Relaxed surfaces of ThNI (R-3m)

Miller indices refer to the conventional cell with roughly a = 4.1 Å, c = 32.8 Å. A slab's termination, or an adsorbate's site, needn't be the most stable one. Unless it was free, the lattice is the bulk crystal's, which may come from another functional.

A (0001) slab (2 I, 2 N and 2 Th atoms), relaxed in r2SCAN+rVV10:
6
Lattice="4.0775 0 0 -2.0387 3.5312 0 0 0 23.173" pbc="T T F"
I 0 0 7.812
Th 0 2.354 10.138
N 2.039 1.177 10.68
N 0 2.354 12.493
Th 2.039 1.177 13.035
I 0 0 15.361

A (0001) slab (4 I, 4 N and 4 Th atoms), relaxed in r2SCAN+rVV10 with the first 8 atoms held:
12
Lattice="4.0775 0 0 -2.0387 3.5312 0 0 0 34.2454" pbc="T T F"
N 2.039 1.177 10.681
N 0 2.354 12.492
Th 2.039 1.177 13.034
I 0 0 15.363
I 0 2.354 18.882
Th 2.039 1.177 21.211
N 0 0 21.753
N 2.039 1.177 23.564
I 0 0 7.812
Th 0 2.354 10.138
Th 0 0 24.107
I 0 2.354 26.433
